Relaxed crystal structures

Ca2NF (R-3m), relaxed in HSE06:
{"group": "R-3m", "cell": {"a": 3.525, "c": 17.271}, "sites": [["Ca", "6c", 0, 0, 0.2613], ["N", "3a", 0, 0, 0], ["F", "3b", 0, 0, 0.5]]}

Ca16N8IF7 (P-1), relaxed in HSE06:
{"group": "P-1", "cell": {"a": 8.148, "b": 8.217, "c": 9.449, "alpha": 65.31, "beta": 75.2, "gamma": 70.77}, "sites": [["Ca", "2i", 0.0505, 0.2335, 0.3364], ["Ca", "2i", 0.0772, 0.608, 0.0539], ["Ca", "2i", 0.1906, 0.1371, 0.6855], ["Ca", "2i", 0.2011, 0.5161, 0.4095], ["Ca", "2i", 0.315, 0.0017, 0.0867], ["Ca", "2i", 0.3294, 0.3918, 0.7868], ["Ca", "2i", 0.4165, 0.8651, 0.463], ["Ca", "2i", 0.4596, 0.2609, 0.1693], ["N", "2i", 0.0653, 0.449, 0.6802], ["N", "2i", 0.1929, 0.3116, 0.0618], ["N", "2i", 0.3178, 0.1919, 0.43], ["N", "2i", 0.4375, 0.0687, 0.8057], ["I", "1a", 0, 0, 0], ["F", "1h", 0.5, 0.5, 0.5], ["F", "2i", 0.1283, 0.8786, 0.3897], ["F", "2i", 0.2662, 0.7377, 0.7398], ["F", "2i", 0.382, 0.6063, 0.1345]]}

Ca16N8TeF7 (P-1), relaxed in HSE06:
{"group": "P-1", "cell": {"a": 8.195, "b": 8.407, "c": 9.367, "alpha": 64.64, "beta": 75.01, "gamma": 70.35}, "sites": [["Ca", "2i", 0.0537, 0.2295, 0.3387], ["Ca", "2i", 0.0775, 0.6165, 0.0426], ["Ca", "2i", 0.1933, 0.1424, 0.6881], ["Ca", "2i", 0.217, 0.5095, 0.3994], ["Ca", "2i", 0.3093, 0.0152, 0.0799], ["Ca", "2i", 0.3394, 0.3958, 0.7824], ["Ca", "2i", 0.4109, 0.8706, 0.464], ["Ca", "2i", 0.4631, 0.2603, 0.1641], ["N", "2i", 0.064, 0.4573, 0.6673], ["N", "2i", 0.1943, 0.3219, 0.0562], ["N", "2i", 0.3203, 0.1947, 0.4268], ["N", "2i", 0.4429, 0.079, 0.8011], ["Te", "1a", 0, 0, 0], ["F", "1h", 0.5, 0.5, 0.5], ["F", "2i", 0.1302, 0.8922, 0.4031], ["F", "2i", 0.2689, 0.7222, 0.7441], ["F", "2i", 0.3973, 0.5884, 0.1393]]}

Ca16PN8F7 (P-1), relaxed in HSE06:
{"group": "P-1", "cell": {"a": 7.93, "b": 8.043, "c": 9.437, "alpha": 65.96, "beta": 75.59, "gamma": 72.53}, "sites": [["Ca", "2i", 0.0435, 0.2338, 0.3347], ["Ca", "2i", 0.0823, 0.6214, 0.0536], ["Ca", "2i", 0.1693, 0.1292, 0.6935], ["Ca", "2i", 0.2045, 0.5127, 0.4143], ["Ca", "2i", 0.3057, 0.9905, 0.0871], ["Ca", "2i", 0.3263, 0.391, 0.7886], ["Ca", "2i", 0.4191, 0.8628, 0.4624], ["Ca", "2i", 0.4627, 0.2597, 0.1718], ["P", "1a", 0, 0, 0], ["N", "2i", 0.0635, 0.4503, 0.6798], ["N", "2i", 0.1897, 0.3096, 0.0624], ["N", "2i", 0.3143, 0.1875, 0.4327], ["N", "2i", 0.4335, 0.0655, 0.8091], ["F", "1h", 0.5, 0.5, 0.5], ["F", "2i", 0.1308, 0.8709, 0.3913], ["F", "2i", 0.2688, 0.7337, 0.7359], ["F", "2i", 0.3911, 0.601, 0.1337]]}

Ca16CN8F7 (P-1), relaxed in HSE06:
{"group": "P-1", "cell": {"a": 7.917, "b": 7.92, "c": 9.369, "alpha": 115, "beta": 90.02, "gamma": 107.45}, "sites": [["Ca", "2i", 0.0469, 0.4297, 0.6658], ["Ca", "2i", 0.0806, 0.325, 0.958], ["Ca", "2i", 0.1736, 0.1822, 0.2963], ["Ca", "2i", 0.2035, 0.0713, 0.5851], ["Ca", "2i", 0.3003, 0.9278, 0.9139], ["Ca", "2i", 0.3261, 0.8218, 0.2086], ["Ca", "2i", 0.421, 0.6781, 0.5397], ["Ca", "2i", 0.4549, 0.5702, 0.8332], ["C", "1a", 0, 0, 0], ["N", "2i", 0.0614, 0.875, 0.3135], ["N", "2i", 0.1876, 0.6254, 0.9367], ["N", "2i", 0.3132, 0.376, 0.564], ["N", "2i", 0.437, 0.1261, 0.1883], ["F", "1f", 0.5, 0, 0.5], ["F", "2i", 0.1277, 0.7454, 0.6178], ["F", "2i", 0.2547, 0.5097, 0.2546], ["F", "2i", 0.3818, 0.2542, 0.8724]]}

Ca16ON8F7 (P-1), relaxed in HSE06:
{"group": "P-1", "cell": {"a": 7.825, "b": 7.867, "c": 9.306, "alpha": 65.39, "beta": 89.45, "gamma": 72.04}, "sites": [["Ca", "2i", 0.0428, 0.5756, 0.6638], ["Ca", "2i", 0.077, 0.7034, 0.9563], ["Ca", "2i", 0.1664, 0.8245, 0.2815], ["Ca", "2i", 0.2036, 0.9294, 0.581], ["Ca", "2i", 0.288, 0.0618, 0.9221], ["Ca", "2i", 0.3304, 0.1778, 0.2123], ["Ca", "2i", 0.4209, 0.3212, 0.5427], ["Ca", "2i", 0.4529, 0.4336, 0.8309], ["O", "1a", 0, 0, 0], ["N", "2i", 0.0645, 0.1236, 0.3136], ["N", "2i", 0.1824, 0.3822, 0.9407], ["N", "2i", 0.3115, 0.6245, 0.5641], ["N", "2i", 0.4441, 0.8735, 0.1868], ["F", "1f", 0.5, 0, 0.5], ["F", "2i", 0.1238, 0.2558, 0.6197], ["F", "2i", 0.2565, 0.4937, 0.2522], ["F", "2i", 0.3786, 0.7475, 0.8754]]}

Ca16N8BrF7 (P-1), relaxed in HSE06:
{"group": "P-1", "cell": {"a": 8.056, "b": 8.075, "c": 9.406, "alpha": 65.25, "beta": 75.34, "gamma": 71.42}, "sites": [["Ca", "2i", 0.0496, 0.2349, 0.3343], ["Ca", "2i", 0.0788, 0.6176, 0.0488], ["Ca", "2i", 0.1839, 0.1262, 0.6919], ["Ca", "2i", 0.2012, 0.5159, 0.4121], ["Ca", "2i", 0.3102, 0.9934, 0.0865], ["Ca", "2i", 0.3273, 0.3888, 0.7889], ["Ca", "2i", 0.4194, 0.8632, 0.4615], ["Ca", "2i", 0.4572, 0.2611, 0.1677], ["N", "2i", 0.064, 0.4446, 0.6829], ["N", "2i", 0.1912, 0.3114, 0.0621], ["N", "2i", 0.3164, 0.1907, 0.4321], ["N", "2i", 0.4374, 0.0659, 0.808], ["Br", "1a", 0, 0, 0], ["F", "1h", 0.5, 0.5, 0.5], ["F", "2i", 0.1256, 0.8761, 0.3831], ["F", "2i", 0.2572, 0.7458, 0.7429], ["F", "2i", 0.3786, 0.6174, 0.1293]]}

Ca16N8SeF7 (P-1), relaxed in HSE06:
{"group": "P-1", "cell": {"a": 8.06, "b": 8.107, "c": 9.454, "alpha": 65.31, "beta": 75.67, "gamma": 70.77}, "sites": [["Ca", "2i", 0.0459, 0.233, 0.339], ["Ca", "2i", 0.0773, 0.6249, 0.0581], ["Ca", "2i", 0.1833, 0.1255, 0.6968], ["Ca", "2i", 0.2007, 0.5138, 0.4141], ["Ca", "2i", 0.3072, 0.994, 0.0789], ["Ca", "2i", 0.3316, 0.3947, 0.7827], ["Ca", "2i", 0.4171, 0.865, 0.4606], ["Ca", "2i", 0.4589, 0.2613, 0.1738], ["N", "2i", 0.0675, 0.4486, 0.6798], ["N", "2i", 0.1891, 0.3206, 0.0583], ["N", "2i", 0.3141, 0.1908, 0.4325], ["N", "2i", 0.4453, 0.0654, 0.8073], ["Se", "1a", 0, 0, 0], ["F", "1h", 0.5, 0.5, 0.5], ["F", "2i", 0.124, 0.8766, 0.3955], ["F", "2i", 0.2718, 0.7382, 0.7352], ["F", "2i", 0.3842, 0.6063, 0.135]]}

Ca16N8SF7 (P-1), relaxed in HSE06:
{"group": "P-1", "cell": {"a": 8.047, "b": 8.096, "c": 9.316, "alpha": 65.06, "beta": 75.49, "gamma": 71.6}, "sites": [["Ca", "2i", 0.0473, 0.2383, 0.3354], ["Ca", "2i", 0.0736, 0.6298, 0.0454], ["Ca", "2i", 0.1744, 0.1264, 0.7027], ["Ca", "2i", 0.2031, 0.5131, 0.4129], ["Ca", "2i", 0.2905, 0.9986, 0.0897], ["Ca", "2i", 0.3289, 0.3955, 0.7901], ["Ca", "2i", 0.415, 0.8638, 0.4654], ["Ca", "2i", 0.4537, 0.2672, 0.1646], ["N", "2i", 0.067, 0.4463, 0.6811], ["N", "2i", 0.1928, 0.3159, 0.0635], ["N", "2i", 0.3171, 0.1866, 0.4375], ["N", "2i", 0.4433, 0.0657, 0.8131], ["S", "1a", 0, 0, 0], ["F", "1h", 0.5, 0.5, 0.5], ["F", "2i", 0.1287, 0.8763, 0.3844], ["F", "2i", 0.2618, 0.7404, 0.7383], ["F", "2i", 0.3909, 0.6037, 0.1332]]}

Ca16N8ClF7 (P-1), relaxed in HSE06:
{"group": "P-1", "cell": {"a": 8.003, "b": 8.011, "c": 9.382, "alpha": 65.19, "beta": 75.35, "gamma": 71.77}, "sites": [["Ca", "2i", 0.049, 0.2357, 0.3337], ["Ca", "2i", 0.079, 0.6236, 0.0461], ["Ca", "2i", 0.1802, 0.1214, 0.6964], ["Ca", "2i", 0.2016, 0.5152, 0.4134], ["Ca", "2i", 0.3066, 0.9907, 0.0859], ["Ca", "2i", 0.3271, 0.3881, 0.7896], ["Ca", "2i", 0.4203, 0.8627, 0.4606], ["Ca", "2i", 0.456, 0.2616, 0.167], ["N", "2i", 0.0635, 0.4424, 0.6843], ["N", "2i", 0.1902, 0.3118, 0.0622], ["N", "2i", 0.3155, 0.1898, 0.4336], ["N", "2i", 0.4375, 0.0647, 0.8094], ["Cl", "1a", 0, 0, 0], ["F", "1h", 0.5, 0.5, 0.5], ["F", "2i", 0.1249, 0.8757, 0.3801], ["F", "2i", 0.2538, 0.7482, 0.7453], ["F", "2i", 0.3769, 0.6212, 0.1274]]}
